Relaxed structures from a DFT study of the L12 Al3Sc(111) / 4 atomic planes of hcp Ru(0001) / L12 Al3Sc(111) junction

They can include metastable forms and reference structures, such as a clean host or a free molecule. Learned potentials proposed many of the starting structures, and made any amorphous part.

One of the parted halves (45 Al, 52 Ru and 15 Sc atoms), relaxed in r2SCAN with the first 24 atoms held:
112
Lattice="9.9235 0 0 -4.9617 8.594 0 0 0 43" pbc="T T F"
Al 1.654 0 6.5
Sc 6.616 0 6.5
Al -0.827 1.432 6.5
Al 4.135 1.432 6.5
Sc 1.654 2.865 6.5
Al 6.616 2.865 6.5
Al -0.827 4.297 6.5
Al 4.135 4.297 6.5
Sc -3.308 5.729 6.5
Al 1.654 5.729 6.5
Al -0.827 7.162 6.5
Al 4.135 7.162 6.5
Sc 3.308 0 8.867
Al 8.27 0 8.867
Al 0.827 1.432 8.867
Al 5.789 1.432 8.867
Sc -1.654 2.865 8.867
Al 3.308 2.865 8.867
Al 0.827 4.297 8.867
Al 5.789 4.297 8.867
Al -1.654 5.729 8.867
Sc 3.308 5.729 8.867
Al -4.135 7.162 8.867
Al 0.827 7.162 8.867
Al 4.961 0.004 11.246
Al 2.479 1.431 11.246
Al 7.441 1.427 11.233
Al 0.006 2.868 11.233
Al 2.48 4.305 11.244
Al 7.438 4.301 11.234
Al 4.955 5.725 11.246
Al -2.478 7.161 11.245
Al 2.488 7.159 11.245
Sc 4.958 2.865 11.264
Sc 0.002 5.733 11.264
Sc -4.959 8.59 11.264
Sc 6.651 0.023 13.625
Al -0.806 1.418 13.609
Al 4.115 1.451 13.627
Sc 1.616 2.888 13.626
Al 6.593 2.856 13.609
Al -0.823 4.324 13.609
Al 4.104 4.285 13.628
Sc 6.617 5.689 13.626
Al 1.66 5.764 13.628
Al 4.162 7.142 13.629
Al -0.802 7.171 13.627
Al -3.311 8.569 13.627
Sc -1.651 2.865 15.905
Sc 3.308 -0.001 15.95
Sc 3.309 5.731 15.979
Al 8.516 0.016 16.059
Al 0.83 1.422 16.114
Al 5.78 1.434 16.115
Al 3.036 2.843 16.098
Al 5.68 4.074 16.059
Al 0.691 4.506 16.058
Al -1.648 5.735 16.114
Al -3.98 6.938 16.097
Al 0.944 7.406 16.095
Ru 4.852 0.389 18.216
Ru 2.198 1.14 18.215
Ru -0.559 1.736 18.201
Ru 6.749 2.478 18.2
Ru 4.171 3.135 18.216
Ru -1.227 4.374 18.199
Ru 0.632 6.278 18.213
Ru -2.086 7.059 18.216
Ru 5.121 7.768 18.216
Ru 1.47 3.725 18.254
Ru 5.958 5.139 18.256
Ru 2.494 8.314 18.255
Ru 3.307 5.726 18.436
Ru 0.648 0.674 20.326
Ru 7.863 1.322 20.313
Ru 5.225 1.961 20.326
Ru 2.58 2.628 20.334
Ru -0.118 3.281 20.313
Ru 7.137 3.984 20.313
Ru -0.91 5.949 20.327
Ru -3.569 6.646 20.334
Ru 0.986 7.905 20.334
Ru -1.655 8.592 20.337
Ru 4.489 4.619 20.373
Ru 1.756 5.257 20.369
Ru 3.676 7.303 20.373
Ru 4.831 0.434 22.438
Ru 2.166 1.1 22.436
Ru -0.516 1.761 22.418
Ru 6.744 2.427 22.417
Ru 4.08 3.07 22.439
Ru 1.399 3.722 22.44
Ru -1.273 4.4 22.419
Ru 5.997 5.079 22.44
Ru 3.305 5.727 22.445
Ru 0.617 6.385 22.44
Ru -2.041 7.055 22.437
Ru 5.221 7.727 22.44
Ru 2.522 8.382 22.439
Ru 0.629 0.667 24.46
Ru 7.886 1.323 24.455
Ru 5.218 1.983 24.461
Ru 2.553 2.636 24.464
Ru -0.132 3.301 24.455
Ru 7.127 3.962 24.456
Ru 4.456 4.63 24.456
Ru 1.778 5.28 24.456
Ru -0.897 5.946 24.461
Ru -3.565 6.617 24.465
Ru 3.683 7.274 24.456
Ru 1.007 7.925 24.464
Ru -1.655 8.592 24.462

One of the parted halves (45 Al and 15 Sc atoms), relaxed in r2SCAN with the first 24 atoms held:
60
Lattice="9.9235 0 0 -4.9617 8.594 0 0 0 43" pbc="T T F"
Al 1.943 0.326 33.881
Al 6.904 0.326 33.881
Sc -0.538 1.758 33.881
Al 4.424 1.758 33.881
Al 1.943 3.19 33.881
Al 6.904 3.19 33.881
Al -0.538 4.623 33.881
Sc 4.424 4.623 33.881
Al -3.019 6.055 33.881
Al 1.943 6.055 33.881
Sc -0.538 7.487 33.881
Al 4.424 7.487 33.881
Al 3.597 0.326 36.249
Al 8.558 0.326 36.249
Al 1.116 1.758 36.249
Sc 6.077 1.758 36.249
Al -1.365 3.19 36.249
Al 3.597 3.19 36.249
Sc 1.116 4.623 36.249
Al 6.077 4.623 36.249
Al -1.365 6.055 36.249
Al 3.597 6.055 36.249
Sc -3.846 7.487 36.249
Al 1.116 7.487 36.249
Al 6.917 0.307 26.637
Al 1.954 0.351 26.64
Al 4.398 1.762 26.641
Al 1.955 3.172 26.638
Al 6.916 3.216 26.641
Al -0.564 4.626 26.641
Al -3.007 6.036 26.637
Al 1.955 6.08 26.641
Al 4.398 7.491 26.641
Sc -0.539 1.762 26.803
Sc 4.423 4.626 26.803
Sc -0.539 7.491 26.803
Al 3.586 0.347 29.097
Al 8.548 0.307 29.095
Al 1.139 1.759 29.096
Al -1.376 3.211 29.097
Al 3.586 3.172 29.095
Al 6.101 4.624 29.095
Al -1.376 6.037 29.096
Al 3.586 6.076 29.097
Al 1.139 7.488 29.096
Sc 6.078 1.758 29.161
Sc 1.117 4.623 29.162
Sc -3.845 7.488 29.161
Al 0.286 0.331 31.505
Al 5.249 0.322 31.506
Sc 2.77 1.759 31.49
Al 7.736 1.758 31.506
Al 0.287 3.187 31.506
Al 5.248 3.195 31.505
Sc -2.192 4.624 31.49
Al 2.775 4.623 31.506
Al 0.286 6.06 31.505
Al 5.249 6.052 31.506
Al -2.187 7.488 31.506
Sc 2.77 7.488 31.49
